Relaxed crystal structures

MnCoZnGe (I-4m2), relaxed in r2SCAN:
{"group": "I-4m2", "cell": {"a": 4.391, "c": 5.395}, "sites": [["Mn", "2a", 0, 0, 0], ["Co", "2b", 0, 0, 0.5], ["Zn", "2c", 0, 0.5, 0.25], ["Ge", "2d", 0, 0.5, 0.75]]}
